Relaxed point defects in BiAlO3 (R3c)

Each is one defect in a periodic cell, named by the atoms that it adds and removes. Nearby atoms may have rearranged, and its site needn't be the most stable one. Unless it was free, the lattice is the bulk crystal's, which may come from another functional.

One interstitial Bi atom (Al16Bi17O48, charge -1), loosely relaxed in r2SCAN:
81
Lattice="-5.3726 -9.3057 0 -10.7452 0 0 -5.3726 -3.1019 -8.9051" pbc="T T T"
Al -13.426 -10.872 -8.293
Al -18.814 -10.945 -8.186
Al -16.159 -6.145 -8.234
Al -10.828 -6.194 -8.071
O -20.362 -11.609 -7.366
O -14.883 -11.788 -7.321
Bi -10.671 -9.373 -7.205
O -12.382 -6.807 -7.244
O -6.934 -6.734 -7.22
O -12.198 -2.592 -7.181
O -6.856 -2.605 -7.164
O -13.114 -9.327 -7.058
Bi -16.206 -9.226 -7.131
O -14.985 -7.366 -7.147
O -9.574 -7.271 -7.14
O -15.85 -4.807 -6.973
Bi -13.506 -4.698 -7.024
O -18.876 -9.459 -6.935
O -10.613 -4.83 -6.874
Bi -8.201 -4.596 -6.923
Al -5.337 -3.159 -6.165
Al -10.867 -3.169 -6.015
Al -8.092 -7.752 -5.948
Al -13.386 -7.736 -5.941
Bi -14.033 -10.63 -5.363
O -10.636 -10.647 -5.182
O -13.677 -6.081 -5.135
O -17.23 -8.315 -5.037
O -8.297 -6.145 -5.027
O -6.603 -4.178 -4.983
O -11.899 -8.218 -4.865
O -9.261 -3.708 -4.911
O -14.629 -3.646 -4.946
O -16.339 -10.927 -4.825
Bi -16.114 -6.149 -4.848
Bi -10.734 -6.111 -4.785
O -11.937 -4.111 -4.83
Bi -8.241 -10.832 -4.664
O -9.137 -8.572 -4.631
O -14.575 -8.537 -4.611
Al -13.375 -4.718 -3.86
Al -10.696 -9.111 -3.773
Al -16.169 -9.285 -3.736
Al -8.136 -4.806 -3.74
Bi -6.507 -2.406 -3.591
O -14.895 -5.534 -2.912
O -6.95 -9.843 -2.826
O -12.207 -5.749 -2.767
O -6.804 -5.68 -2.753
O -9.609 -5.413 -2.844
O -13.125 -3.063 -2.747
Bi -10.716 -3.096 -2.665
O -4.138 -1.035 -2.726
O -12.194 -9.729 -2.555
Bi -8.125 -7.809 -2.624
O -15.98 -7.893 -2.475
Bi -13.491 -7.751 -2.5
O -10.425 -7.828 -2.486
O -9.622 -1.047 -2.542
O -8.171 -3.295 -2.369
Bi -4.498 -3.52 -1.893
Al -10.733 -6.226 -1.556
Al -5.471 -6.286 -1.549
Al -2.577 -1.423 -1.502
Al -8.167 -1.535 -1.367
O -8.229 -9.093 -0.697
O -10.856 -4.476 -0.698
Bi -10.728 -9.377 -0.452
Bi -16.103 -9.212 -0.464
O -13.739 -9.218 -0.542
O -12.041 -7.207 -0.494
O -11.867 -2.031 -0.536
O -14.68 -6.736 -0.442
O -5.725 -4.674 -0.396
O -6.585 -2.048 -0.386
O -6.565 -7.138 -0.328
O -9.34 -6.685 -0.309
Bi -8.137 -4.584 -0.238
O -3.902 -2.121 -0.188
Bi -13.141 -4.909 -0.06
O -9.189 -2.458 -0.138

One interstitial Bi atom (Al16Bi17O48, atomic moments summing to 0.9 μB), loosely relaxed in r2SCAN:
81
Lattice="-5.3726 -9.3057 0 -10.7452 0 0 -5.3726 -3.1019 -8.9051" pbc="T T T"
Al -13.405 -10.879 -8.307
Al -18.798 -10.914 -8.215
Al -16.138 -6.175 -8.199
Al -10.804 -6.183 -8.074
O -14.916 -11.662 -7.366
O -20.36 -11.55 -7.353
Bi -10.734 -9.411 -7.273
O -12.186 -2.657 -7.251
O -9.494 -7.296 -7.246
O -17.609 -6.874 -7.231
O -12.318 -6.778 -7.174
O -13.141 -9.282 -7.112
O -14.949 -7.312 -7.116
O -18.676 -9.417 -6.988
Bi -16.34 -9.189 -6.97
O -15.899 -4.777 -6.981
Bi -13.52 -4.708 -6.995
O -6.903 -2.536 -7.047
O -10.53 -4.793 -6.91
Bi -8.192 -4.604 -6.889
Al -5.334 -3.133 -6.159
Al -13.41 -7.717 -5.959
Al -10.865 -3.158 -6.019
Al -8.112 -7.746 -5.946
Bi -13.982 -10.672 -5.395
O -10.663 -10.654 -5.143
O -13.686 -6.083 -5.086
O -8.323 -6.12 -5.082
O -16.322 -10.825 -4.998
O -17.24 -8.302 -5.01
O -9.224 -3.648 -4.983
O -6.616 -4.204 -4.943
O -11.947 -4.104 -4.86
O -14.657 -3.651 -4.934
O -11.998 -8.227 -4.77
Bi -16.111 -6.12 -4.828
Bi -10.805 -6.107 -4.752
O -9.18 -8.577 -4.692
Bi -8.266 -10.83 -4.615
O -14.618 -8.543 -4.629
Al -10.696 -9.126 -3.784
Al -13.385 -4.697 -3.839
Al -16.18 -9.306 -3.726
Al -8.142 -4.823 -3.739
Bi -6.596 -2.394 -3.62
O -14.924 -5.526 -2.881
O -9.643 -5.422 -2.905
O -6.918 -9.927 -2.83
O -12.204 -5.752 -2.776
Bi -13.458 -7.809 -2.681
O -6.84 -5.743 -2.733
O -13.17 -3.115 -2.731
O -4.117 -1.044 -2.748
O -12.217 -9.756 -2.539
O -10.464 -7.835 -2.502
Bi -8.183 -7.789 -2.527
Bi -10.734 -3.111 -2.51
O -9.615 -1.063 -2.547
O -15.945 -7.928 -2.434
O -8.198 -3.337 -2.357
Bi -4.593 -3.467 -1.939
Al -5.442 -6.294 -1.551
Al -10.736 -6.232 -1.543
Al -2.578 -1.453 -1.488
Al -8.14 -1.524 -1.352
O -8.15 -9.138 -0.663
O -10.784 -4.533 -0.653
O -13.731 -9.174 -0.565
O -11.842 -2.132 -0.582
Bi -16.056 -9.266 -0.511
O -9.15 -6.72 -0.538
O -11.939 -7.131 -0.37
O -14.654 -6.672 -0.378
O -5.742 -4.683 -0.401
O -6.584 -2.05 -0.366
Bi -10.789 -9.326 -0.348
O -6.471 -7.178 -0.268
Bi -8.144 -4.601 -0.22
O -3.874 -2.173 -0.221
Bi -13.301 -4.83 -0.116
O -9.211 -2.415 -0.147
